Relaxed structures: Imm2 Cu2SnTe3(010) on I4/mmm Pr2O2Te(103)

4 cells of Cu2SnTe3(010) on 3 of Pr2O2Te(103), with [201] along [3-3-1]; the film is strained by +2.5% and +1.3% in the plane and −1.3% along its normal. The learned potential PET-MAD placed the film on the substrate, for up to three pairs of terminations. DFT then relaxed up to 6 Å on each side of the interface, with the rest of the substrate held and the rest of the film rigid, and the same atoms of each slab alone.

The interface (16 Cu, 42 O, 42 Pr, 8 Sn and 45 Te atoms), relaxed in r2SCAN+rVV10:
153
Lattice="-6.1176 -8.9149 0 6.1176 -8.9149 0 0 0 46.08" pbc="T T F"
O -2.038 -13.821 6.877
O 2.041 -13.821 6.877
O 0.002 -4.906 6.877
Pr -0.005 -12.95 7.588
Te -2.046 -9.979 7.56
Te 2.033 -9.979 7.56
Pr -4.081 -7.173 7.57
Pr -0.002 -7.173 7.57
Pr 4.076 -7.173 7.57
Pr -2.044 -4.035 7.588
Pr 2.034 -4.035 7.588
Te -0.006 -1.065 7.56
O -0.001 -15.18 8.324
O -2.04 -6.265 8.324
O 2.039 -6.265 8.324
O -4.078 -7.605 9.837
O 0.001 -7.605 9.837
O 4.079 -7.605 9.837
Te -2.039 -12.779 10.525
Te 2.039 -12.779 10.525
Pr -4.081 -9.913 10.454
Pr -0.002 -9.913 10.454
Pr 4.076 -9.913 10.454
Te 0 -3.864 10.525
Pr -0.001 -15.664 10.68
Pr -2.04 -6.749 10.68
Pr 2.038 -6.749 10.68
O -2.039 -9.01 11.31
O 2.039 -9.01 11.31
O 0 -0.095 11.31
O -4.078 -10.393 12.81
O 0 -10.393 12.81
O 4.078 -10.393 12.81
Pr 0 -12.651 13.483
Pr -2.039 -3.736 13.483
Pr 2.039 -3.736 13.483
Pr -2.039 -9.534 13.621
Pr 2.039 -9.534 13.621
Te -4.078 -6.635 13.552
Te 0 -6.635 13.552
Te 4.078 -6.635 13.552
Pr 0 -0.619 13.621
O -2.039 -11.792 14.293
O 2.039 -11.792 14.293
O 0 -2.877 14.293
O 0 -13.191 15.777
O -2.039 -4.277 15.777
O 2.039 -4.277 15.777
Pr 0 -15.45 16.449
Pr -2.039 -6.535 16.449
Pr 2.039 -6.535 16.449
Te -4.078 -9.434 16.518
Te 0 -9.434 16.518
Te 4.078 -9.434 16.518
Pr -2.039 -12.332 16.587
Pr 2.039 -12.332 16.587
Pr 0 -3.417 16.587
O -2.039 -14.591 17.26
O 2.039 -14.591 17.26
O 0 -5.676 17.26
O 0 -15.99 18.743
O -2.039 -7.075 18.743
O 2.039 -7.075 18.743
Pr -2.039 -9.334 19.416
Pr 2.039 -9.334 19.416
Pr 0 -0.419 19.416
Te 0 -12.232 19.485
Te -2.039 -3.317 19.485
Te 2.039 -3.317 19.485
Pr -4.078 -6.216 19.554
Pr 0 -6.216 19.554
Pr 4.078 -6.216 19.554
O -4.078 -8.475 20.227
O 0 -8.475 20.227
O 4.078 -8.475 20.227
O -2.032 -9.904 21.678
O 2.046 -9.876 21.709
O -0.003 -0.932 21.73
Pr -0.006 -3.203 22.344
Pr -2.015 -12.151 22.398
Pr 2.049 -12.127 22.41
Te -2.047 -6.06 22.415
Pr -4.044 -9.002 22.541
Pr -0.016 -9.013 22.534
Pr 4.067 -8.991 22.535
Te 2.057 -6.101 22.484
Te -0.01 -15.084 22.635
O -4.058 -11.282 23.134
O 0.006 -11.292 23.21
O 4.08 -11.248 23.19
O 0.021 -3.717 24.638
O 2.033 -12.624 24.731
O -2.001 -12.663 24.753
Te -1.999 -8.867 25.246
Pr -0.01 -5.983 25.298
Pr -4.08 -11.733 25.411
Te 1.97 -8.863 25.355
Pr -3.975 -5.969 25.447
Pr 4.112 -11.78 25.481
Pr 0.013 -11.704 25.516
Pr -1.993 -14.84 25.591
Te 0.042 -0.085 25.755
O -1.955 -5.123 26.039
O 1.964 -5.091 26.171
O 0.054 -13.962 26.367
Cu -4.878 -9.45 28.04
Cu 1.764 -9.318 27.968
Cu 0.892 -13.847 28.147
Cu 1.848 -4.857 28.194
Te 2.497 -11.705 28.377
Te -3.234 -11.437 28.456
Te -3.82 -7.124 28.511
Te 2.987 -7.137 28.466
Te 0.083 -9.205 30.21
Te 0.122 -4.856 30.188
Sn -1.808 -7.018 30.429
Te 0.001 -0.513 30.377
Te 0.003 -13.74 30.509
Sn -1.821 -2.722 30.54
Sn -1.673 -11.428 30.737
Sn 4.444 -7.127 30.758
Cu 1.341 -9.303 32.518
Cu 1.354 -4.851 32.522
Cu -4.737 -9.302 32.586
Cu 1.452 -13.78 32.658
Te -3.454 -11.536 32.832
Te 2.693 -11.518 32.796
Te -3.365 -7.097 32.751
Te 2.658 -7.083 32.836
Te -0.331 -13.767 34.519
Te -0.331 -9.31 34.519
Te 5.787 -9.31 34.519
Te -0.331 -4.853 34.519
Cu -1.652 -11.539 34.638
Cu -1.652 -7.082 34.638
Cu 4.465 -7.082 34.638
Cu -1.652 -2.624 34.638
Sn 1.239 -13.751 36.822
Te -3.069 -11.524 36.811
Te 3.049 -11.524 36.811
Sn -4.878 -9.294 36.822
Sn 1.239 -9.294 36.822
Te -3.069 -7.067 36.811
Te 3.049 -7.067 36.811
Sn 1.239 -4.836 36.822
Cu -1.174 -15.984 38.483
Cu -1.174 -11.526 38.483
Cu -1.174 -7.069 38.483
Cu -1.174 -2.611 38.483
Te -0.182 -13.754 39.169
Te -0.182 -9.296 39.169
Te -0.182 -4.839 39.169
Te -0.182 -0.382 39.169

The strained slab of Imm2 Cu2SnTe3(010) alone (16 Cu, 8 Sn and 24 Te atoms), relaxed in r2SCAN+rVV10:
48
Lattice="-6.1176 -8.9149 0 6.1176 -8.9149 0 0 0 25.6" pbc="T T F"
Te -3.245 -11.534 7.289
Te 2.873 -11.534 7.29
Te -3.245 -7.077 7.289
Te 2.873 -7.077 7.29
Cu 1.896 -13.763 7.966
Cu -4.221 -9.305 7.966
Cu 1.896 -9.305 7.967
Cu 1.896 -4.848 7.966
Te 0.001 -13.765 9.625
Sn -1.812 -11.536 9.633
Sn 4.306 -11.536 9.633
Te 0.001 -9.308 9.625
Sn -1.812 -7.079 9.633
Sn 4.306 -7.079 9.633
Te 0.001 -4.851 9.625
Te 0.001 -0.393 9.625
Cu 1.414 -13.772 11.796
Cu -4.704 -9.315 11.796
Cu 1.414 -9.315 11.796
Cu 1.414 -4.857 11.796
Te -3.388 -11.543 11.927
Te 2.73 -11.543 11.927
Te -3.388 -7.086 11.927
Te 2.73 -7.086 11.927
Te -0.322 -13.785 13.697
Te -0.322 -9.327 13.697
Te 5.796 -9.327 13.697
Te -0.322 -4.87 13.697
Cu -1.643 -11.556 13.815
Cu -1.643 -7.099 13.815
Cu 4.474 -7.099 13.815
Cu -1.643 -2.641 13.815
Sn 1.248 -13.768 16
Te -3.06 -11.542 15.989
Te 3.058 -11.542 15.989
Sn -4.869 -9.311 16
Sn 1.248 -9.311 16
Te -3.06 -7.084 15.989
Te 3.058 -7.084 15.989
Sn 1.248 -4.853 16
Cu -1.165 -16.001 17.661
Cu -1.165 -11.544 17.661
Cu -1.165 -7.086 17.661
Cu -1.165 -2.629 17.661
Te -0.173 -13.771 18.347
Te -0.173 -9.314 18.347
Te -0.173 -4.856 18.347
Te -0.173 -0.399 18.347
